Relaxed surfaces of NaTa3N4 (P-3m1)

Miller indices refer to the conventional cell with roughly a = 3.0 Å, c = 10.9 Å. A slab's termination, or an adsorbate's site, needn't be the most stable one. Unless it was free, the lattice is the bulk crystal's, which may come from another functional.

A (01-12) slab (20 N, 5 Na and 15 Ta atoms), relaxed in r2SCAN+rVV10 with the first 12 atoms held:
40
Lattice="3.0569 0 0 0 12.1715 0 0 0 27.093" pbc="T T F"
Ta 1.528 4.472 11.519
N 0 9.111 12.217
N 1.528 6.515 12.492
Ta 0 11.155 13.19
N 1.528 0.389 13.491
Na 0 2.303 13.546
Ta 1.528 8.389 13.546
N 1.528 4.217 13.602
Ta 0 5.623 13.903
N 1.528 10.263 14.601
N 0 7.667 14.876
Ta 1.528 0.135 15.574
N 0 6.978 7.633
Na 0 0.037 8.542
Ta 1.528 6.089 8.527
Ta 0 8.874 8.602
N 1.528 10.197 8.565
N 1.528 2.154 8.75
Ta 0 3.308 9.15
N 1.528 7.878 9.825
N 0 5.356 10.062
Ta 1.528 10.021 10.841
Na 1.528 1.146 11.147
Ta 0 7.12 11.115
N 0 11.428 11.078
N 0 3.055 11.202
N 0 1.552 15.891
Na 1.528 3.461 15.946
N 0 5.35 16.015
Ta 0 9.658 15.978
Ta 1.528 6.757 16.252
N 0 11.422 17.031
N 1.528 8.9 17.268
Ta 0 1.299 17.943
N 1.528 2.452 18.343
N 1.528 6.581 18.528
Ta 0 7.903 18.491
Na 0 4.57 18.551
Ta 1.528 10.689 18.566
N 0 9.8 19.46

A (0001) slab (8 N, 2 Na and 6 Ta atoms), relaxed in r2SCAN+rVV10 with the first 6 atoms held:
16
Lattice="3.0569 0 0 0 5.2947 0 0 0 25.8595" pbc="T T F"
N 0 1.765 11.701
N 1.528 4.412 11.701
Ta 0 0 12.93
Ta 1.528 2.647 12.93
N 1.528 0.882 14.158
N 0 3.53 14.158
Na 0 0.012 7.606
N 1.528 4.424 9.139
N 0 1.749 9.172
Ta 0 3.512 10.241
Ta 1.528 0.895 10.292
Ta 0 1.753 15.568
Ta 1.528 4.43 15.619
N 1.528 0.898 16.687
N 0 3.518 16.721
Na 1.528 2.635 18.253

A (01-14) slab (48 N, 12 Na and 36 Ta atoms), relaxed in r2SCAN+rVV10 with the first 36 atoms held:
96
Lattice="6.1138 0 0 0 15.2396 0 0 0 26.323" pbc="T T F"
Na 0 0 11.258
Na 3.057 0 11.258
Ta 0 7.62 11.258
Ta 3.057 7.62 11.258
N 0 9.73 11.673
N 3.057 9.73 11.673
N 1.528 13.404 11.804
N 4.585 13.404 11.804
Ta 0 11.975 11.958
Ta 3.057 11.975 11.958
Ta 1.528 5.104 12.461
Ta 4.585 5.104 12.461
N 0 3.675 12.615
N 3.057 3.675 12.615
N 1.528 7.349 12.746
N 4.585 7.349 12.746
Na 1.528 1.84 13.161
Na 4.585 1.84 13.161
Ta 1.528 9.459 13.161
Ta 4.585 9.459 13.161
N 1.528 11.569 13.577
N 4.585 11.569 13.577
N 0 0.004 13.708
N 3.057 0.004 13.708
Ta 1.528 13.814 13.862
Ta 4.585 13.814 13.862
Ta 0 6.944 14.365
Ta 3.057 6.944 14.365
N 1.528 5.514 14.519
N 4.585 5.514 14.519
N 0 9.189 14.65
N 3.057 9.189 14.65
Na 0 3.679 15.065
Na 3.057 3.679 15.065
Ta 0 11.299 15.065
Ta 3.057 11.299 15.065
Na 0 11.13 7.203
Ta 0 3.921 7.816
N 0 6.097 7.871
N 1.473 9.542 7.874
N 4.641 9.542 7.874
N 3.057 6.307 8.016
Ta 3.057 8.459 8.221
Ta 0 8.155 8.433
N 3.057 0.363 8.455
N 0 0.128 8.822
Ta 1.459 1.422 8.774
Ta 4.655 1.422 8.774
N 1.656 3.631 8.888
N 4.458 3.631 8.888
Ta 1.583 5.725 9.18
Ta 4.531 5.725 9.18
Na 1.533 13.408 9.29
Na 4.581 13.408 9.29
N 1.601 7.876 9.815
N 4.513 7.876 9.815
N 0 11.565 9.813
N 3.057 11.586 9.869
Ta 1.549 10.164 10.038
Ta 4.565 10.164 10.038
Ta 3.057 3.344 10.561
Ta 0 3.351 10.588
N 1.547 1.833 10.714
N 4.567 1.833 10.714
N 3.057 5.537 10.828
N 0 5.557 10.84
N 0 13.362 15.483
N 3.057 13.381 15.495
N 1.547 1.846 15.609
N 4.567 1.846 15.609
Ta 0 0.328 15.735
Ta 3.057 0.335 15.762
Ta 1.549 8.755 16.285
Ta 4.565 8.755 16.285
N 3.057 7.333 16.454
N 0 7.354 16.51
N 1.601 11.043 16.508
N 4.513 11.043 16.508
Na 1.533 5.511 17.033
Na 4.581 5.511 17.033
Ta 1.583 13.194 17.143
Ta 4.531 13.194 17.143
N 1.656 0.048 17.434
N 4.458 0.048 17.434
Ta 1.459 2.257 17.549
Ta 4.655 2.257 17.549
N 0 3.551 17.501
N 3.057 3.316 17.868
Ta 0 10.764 17.89
Ta 3.057 10.459 18.102
N 3.057 12.612 18.307
N 1.473 9.377 18.449
N 4.641 9.377 18.449
N 0 12.822 18.452
Ta 0 14.997 18.507
Na 0 7.788 19.12

A (01-11) slab (40 N, 10 Na and 30 Ta atoms), relaxed in r2SCAN+rVV10 with the first 26 atoms held:
80
Lattice="6.1138 0 0 -1.5284 11.2748 0 0 0 27.7667" pbc="T T F"
N 0 10.659 12.138
N 3.057 10.659 12.138
N 1.528 5.583 12.456
N 4.585 5.583 12.456
Na 0 1.243 12.597
Na 3.057 1.243 12.597
N 0 8.178 12.737
N 3.057 8.178 12.737
N 1.528 3.102 13.055
N 4.585 3.102 13.055
Ta 0 4.413 13.647
Ta 3.057 4.413 13.647
Ta 1.528 7.191 13.883
Ta 4.585 7.191 13.883
Ta 0 9.97 14.12
Ta 3.057 9.97 14.12
N 0 0.006 14.711
N 3.057 0.006 14.711
N 0 6.204 15.03
N 3.057 6.204 15.03
Na 1.528 1.865 15.17
Na 4.585 1.865 15.17
N 1.528 8.8 15.31
N 4.585 8.8 15.31
N 0 3.724 15.629
N 3.057 3.724 15.629
Na 0.002 0.694 6.883
N 1.509 2.412 7.813
N 4.606 2.389 7.825
N 0.015 7.214 7.817
N 3.039 7.213 7.813
N 4.584 10.018 8.296
Ta 3.061 3.338 8.503
Ta -0.003 3.373 8.529
Ta 4.583 6.134 8.524
Ta 1.527 6.19 8.534
Ta -0.072 8.927 9.027
Ta 3.127 8.928 9.024
N 1.527 10.088 9.368
Na 1.568 0.758 9.811
Na 4.546 0.759 9.813
N -0.001 5.071 9.884
N 3.057 5.06 9.866
N 4.58 7.688 10.032
N 1.529 7.513 10.185
N 0.008 2.572 10.449
N 3.05 2.574 10.439
Ta 1.53 3.869 11.134
Ta 4.584 3.879 11.121
Ta -0.124 6.602 11.209
Ta 3.176 6.591 11.207
Ta 1.529 9.371 11.551
Ta 4.585 9.359 11.64
Ta 1.529 5.024 16.127
Ta 4.585 5.012 16.215
Ta 0.124 7.781 16.558
Ta 2.937 7.792 16.56
Ta 1.53 10.504 16.646
Ta 4.583 10.514 16.633
N 1.52 0.536 17.318
N 4.592 0.534 17.328
N 4.585 6.87 17.582
N 1.534 6.695 17.734
N 0.001 9.311 17.883
N 3.057 9.322 17.901
Na -0.039 2.35 17.956
Na 3.096 2.35 17.954
N 4.587 4.295 18.399
Ta 0.072 5.456 18.739
Ta 2.987 5.455 18.743
Ta 1.531 8.249 19.243
Ta 4.587 8.193 19.232
Ta 0.003 11.01 19.238
Ta 3.052 11.045 19.264
N 1.529 4.365 19.47
N 3.036 0.719 19.942
N -0.015 7.169 19.949
N 0.019 0.696 19.954
N 3.075 7.17 19.953
Na 1.527 2.414 20.884

A (01-13) slab (40 N, 10 Na and 30 Ta atoms), relaxed in r2SCAN+rVV10 with the first 30 atoms held:
80
Lattice="6.1138 0 0 -1.5284 13.5347 0 0 0 25.6183" pbc="T T F"
Ta 1.528 10.204 10.9
Ta 4.585 10.204 10.9
N 0 11.641 10.948
N 3.057 11.641 10.948
N 0 5.514 11.029
N 3.057 5.514 11.029
Ta 0 7.544 11.737
Ta 3.057 7.544 11.737
N 0 9.574 12.446
N 3.057 9.574 12.446
N 0 3.447 12.527
N 3.057 3.447 12.527
Ta 1.528 4.884 12.575
Ta 4.585 4.884 12.575
Na 1.528 1.553 12.809
Na 4.585 1.553 12.809
Ta 0 11.757 13.043
Ta 3.057 11.757 13.043
N 1.528 13.194 13.092
N 4.585 13.194 13.092
N 1.528 7.067 13.173
N 4.585 7.067 13.173
Ta 1.528 9.097 13.881
Ta 4.585 9.097 13.881
N 1.528 11.128 14.589
N 4.585 11.128 14.589
N 1.528 5.001 14.67
N 4.585 5.001 14.67
Ta 0 6.438 14.719
Ta 3.057 6.438 14.719
Ta 0.003 4.335 7.811
N 3.061 0.74 7.936
N 0 6.511 8.188
N 0.001 0.449 8.29
N 3.059 6.685 8.346
Na -0.029 11.892 8.289
Na 3.071 11.974 8.289
Ta 1.462 1.73 8.415
Ta 4.656 1.736 8.415
N 1.5 9.99 8.662
N 4.611 9.981 8.655
N 1.66 3.911 8.839
N 4.457 3.91 8.835
Ta 3.056 8.773 8.872
Ta 0 8.533 8.984
Ta 1.577 5.947 9.406
Ta 4.541 5.941 9.408
N 1.579 7.997 10.322
N 4.534 7.993 10.319
N 1.546 1.877 10.396
N 4.569 1.878 10.396
Ta 3.057 3.394 10.447
Ta 0.001 3.392 10.479
Na 1.527 13.516 10.692
Na 4.587 13.507 10.707
Na 0.001 3.125 14.926
Na 3.056 3.134 14.912
Ta 1.527 13.25 15.139
N 1.511 1.23 15.223
N 4.602 1.229 15.223
Ta 4.585 13.248 15.171
N -0.051 8.645 15.296
N 3.108 8.649 15.299
Ta -0.049 10.695 16.212
Ta 3.101 10.7 16.211
Ta 1.529 8.108 16.634
Ta 4.586 7.869 16.746
N -0.131 12.731 16.78
N 3.186 12.731 16.784
N 0.029 6.651 16.957
N 3.031 6.661 16.963
Ta 1.595 1.377 17.203
Ta 4.514 1.371 17.203
N 3.056 2.658 17.328
Na 1.557 4.749 17.33
Na 4.571 4.668 17.329
N 4.583 9.957 17.272
N 1.529 10.13 17.43
N -0.004 2.367 17.682
Ta 1.525 12.307 17.807

A (01-13) slab (20 N, 5 Na and 15 Ta atoms), relaxed in r2SCAN+rVV10 with the first 13 atoms held:
40
Lattice="3.0569 0 0 -1.5284 13.5347 0 0 0 24.9101" pbc="T T F"
Ta 0 7.544 11.029
N 0 9.574 11.737
N 0 3.447 11.818
Ta 1.528 4.884 11.867
Na 1.528 1.553 12.101
Ta 0 11.757 12.335
N 1.528 13.194 12.384
N 1.528 7.067 12.465
Ta 1.528 9.097 13.173
N 1.528 11.128 13.881
N 1.528 5.001 13.962
Ta 0 6.438 14.01
Na 0 3.107 14.245
N 0 0.671 7.398
Na 0 11.962 7.567
N 0 6.682 7.665
Ta 1.528 1.791 7.789
N 1.528 9.991 7.922
N 1.528 3.886 8.122
Ta 0 8.685 8.232
Ta 1.528 5.77 8.604
N 1.528 8.029 9.632
N 1.528 1.863 9.733
Ta 0 3.395 9.756
Na 1.528 13.514 9.991
Ta 1.528 10.235 10.191
N 0 11.655 10.187
N 0 5.573 10.254
Ta 1.528 13.241 14.413
N 1.528 1.206 14.524
N 0 8.626 14.602
Ta 0 10.642 15.495
Ta 1.528 7.982 16.009
N 0 12.746 16.009
N 0 6.651 16.271
Ta 1.528 1.293 16.545
Na 1.528 4.683 16.632
N 0 2.469 16.788
N 1.528 9.978 16.785
Ta 1.528 11.94 17.354

A (10-11) slab (40 N, 10 Na and 30 Ta atoms), relaxed in r2SCAN+rVV10 with the first 26 atoms held:
80
Lattice="6.1138 0 0 1.5284 11.2748 0 0 0 27.7667" pbc="T T F"
N 3.057 3.304 11.879
N 6.114 3.304 11.879
Ta 1.528 1.719 12.404
Ta 4.585 1.719 12.404
Na 1.528 10.032 12.597
Na 4.585 10.032 12.597
Ta 3.057 7.069 12.789
Ta 6.114 7.069 12.789
N 1.528 5.485 13.314
N 4.585 5.485 13.314
N 1.528 0.201 13.853
N 4.585 0.201 13.853
Ta 3.057 4.083 13.883
Ta 6.114 4.083 13.883
N 1.528 7.965 13.913
N 4.585 7.965 13.913
N 1.528 2.682 14.453
N 4.585 2.682 14.453
Ta 3.057 1.098 14.978
Ta 6.114 1.098 14.978
Na 3.057 9.41 15.17
Na 6.114 9.41 15.17
Ta 1.528 6.447 15.362
Ta 4.585 6.447 15.362
N 3.057 4.863 15.887
N 6.114 4.863 15.887
Na 6.111 0.155 7.312
N 4.591 6.452 7.436
Ta 3.077 8.073 7.779
Ta 6.073 8.057 7.766
N 1.53 6.606 8.033
N 1.522 9.203 8.397
Ta 3.23 5.495 8.741
Ta 5.952 5.492 8.749
N 4.585 8.993 8.673
N 1.504 1.372 8.762
N 4.61 1.36 8.767
N 1.523 4.014 9.286
N 4.58 3.956 9.288
Ta 3.06 2.157 9.628
Ta 6.116 2.204 9.688
Na 3.087 10.586 9.913
Na 6.083 10.579 9.91
Ta 1.526 7.638 10.261
Ta 4.581 7.558 10.324
N 2.98 6.055 10.772
N 6.188 6.054 10.776
N 3.064 0.846 11.212
N 6.108 0.841 11.233
Ta 1.534 4.544 11.205
Ta 4.582 4.654 11.327
N 3.018 8.582 11.307
N 6.15 8.583 11.304
Ta 4.589 3.513 16.439
N 3.063 7.326 16.534
N 1.567 10.859 16.46
N 4.549 10.859 16.463
Ta 1.523 3.623 16.562
N 6.107 7.32 16.555
N 2.982 2.113 16.991
N 6.191 2.111 16.995
Ta 4.59 0.609 17.443
Ta 1.53 0.528 17.506
Na 1.499 8.855 17.854
Na 4.616 8.863 17.857
Ta 3.054 5.962 18.079
Ta 6.111 6.01 18.139
N 1.533 4.153 18.48
N 4.591 4.211 18.479
Ta 3.218 2.674 19.017
Ta 5.941 2.671 19.026
N 1.552 6.795 19.005
N 4.56 6.807 18.999
N 6.114 10.448 19.094
N 3.063 10.239 19.369
N 1.527 1.56 19.734
Ta 3.097 0.109 20.001
Ta 6.094 0.094 19.988
N 4.579 1.715 20.33
Na 3.06 8.011 20.455

A (10-12) slab (20 N, 5 Na and 15 Ta atoms), relaxed in r2SCAN+rVV10 with the first 12 atoms held:
40
Lattice="3.0569 0 0 0 12.1715 0 0 0 26.1349" pbc="T T F"
Ta 1.528 0.633 11.122
N 0 7.57 11.534
N 1.528 11.014 12.217
Ta 0 5.781 12.629
N 1.528 4.121 12.807
Ta 0 2.631 13.067
Na 1.528 8.717 13.067
N 1.528 1.141 13.328
Ta 0 11.653 13.506
N 1.528 6.419 13.917
N 0 9.863 14.601
Ta 1.528 4.629 15.013
N 1.528 0.665 7.218
N 1.528 6.102 7.998
Ta 0 7.59 8.021
Ta 0 1.361 8.148
Na 1.528 10.79 8.118
N 1.528 3.07 8.332
Ta 0 4.577 8.461
N 1.528 8.605 8.875
N 0 0.058 9.682
Ta 1.528 6.807 10.35
Ta 1.528 3.66 10.509
N 0 5.224 10.501
Na 0 9.854 10.658
N 0 2.232 11.03
N 0 3.03 15.105
Na 0 7.579 15.477
N 0 0.038 15.634
Ta 1.528 1.602 15.626
Ta 1.528 10.626 15.785
N 0 5.203 16.453
N 1.528 8.828 17.26
Ta 0 0.685 17.674
N 1.528 2.192 17.803
Ta 0 3.9 17.987
Na 1.528 6.643 18.016
Ta 0 9.843 18.114
N 1.528 11.331 18.137
N 1.528 4.597 18.917
